Crystal record: Rb2Li2ZrS4 (C2)

This crystal was built from Rb2Li2ZrTe4 (C222; itself a constructed crystal) by replacing Te by S, then rearranging the Li and Zr atoms into a pattern of space group C2.

How was it computed?
Structure relaxed by PBEsol in the program VASP. Also run on that structure: the hybrid HSE06 (Quantum ESPRESSO). Relaxed separately: the machine-learned potential MACE-MPA-0.

Computing times, on virtual CPUs of a shared Intel Xeon server
Method | k-points | One run
PBEsol (VASP) | 3×3×3 | not given
r2SCAN (Quantum ESPRESSO) | 3×3×3 | 5.5 min on 8 CPUs
mBEEF (VASP) | 3×3×3 | not given
r2SCANh (VASP) | 2×2×2 | not given
HSE06 (Quantum ESPRESSO) | 2×2×2 | 7.3 min on 16 CPUs
MACE-MPA-0 | n/a | under 1 s on 1 CPU
One run is the wall time to compute the 18-atom cell from scratch, at fixed geometry with those k-points, plus any analysis of its bands, orbitals and charges, which differs between methods.

The formation energy's elemental references include the S8 molecule.

Where are the atoms?
Monoclinic, C2 (No. 5), with a = 11.566 Å, b = 11.943 Å, c = 7.383 Å, β = 113.7°
Li 4c (0.2412, 0.7424, 0.045), 2a (0, 0.5231, 0), 2a (0, 0.7316, 0)
Zr 2a (0, 0.9843, 0), 2a (0, 0.2631, 0)
Rb 2b (0, 0.6221, 1/2), 2b (0, 0.1266, 1/2), 4c (0.2523, 0.3819, 0.480)
S 4c (0.0715, 0.3715, 0.802), 4c (0.4335, 0.3703, 0.198), 4c (0.1723, 0.6326, 0.238), 4c (0.1617, 0.1259, 0.184)

What does the calculation predict?
Band gap (eV): PBEsol gives 0.54, HSE06 gives 1.39
Formation energy (eV/atom): PBEsol gives −1.282, MACE-MPA-0 gives −1.293
Volume per atom (Å³): PBEsol gives 25.94, MACE-MPA-0 gives 28.29
Bulk modulus (GPa): MACE-MPA-0 gives 15

In PBEsol the gap is direct in this ordered cell; the valence edge is mainly S p; the conduction edge is mainly Zr d.

What is known of its stability?
At 0 K, MACE-MPA-0 finds no imaginary vibration at the zone centre. In PBEsol another ordering, of space group C222, lies 118 meV/atom lower.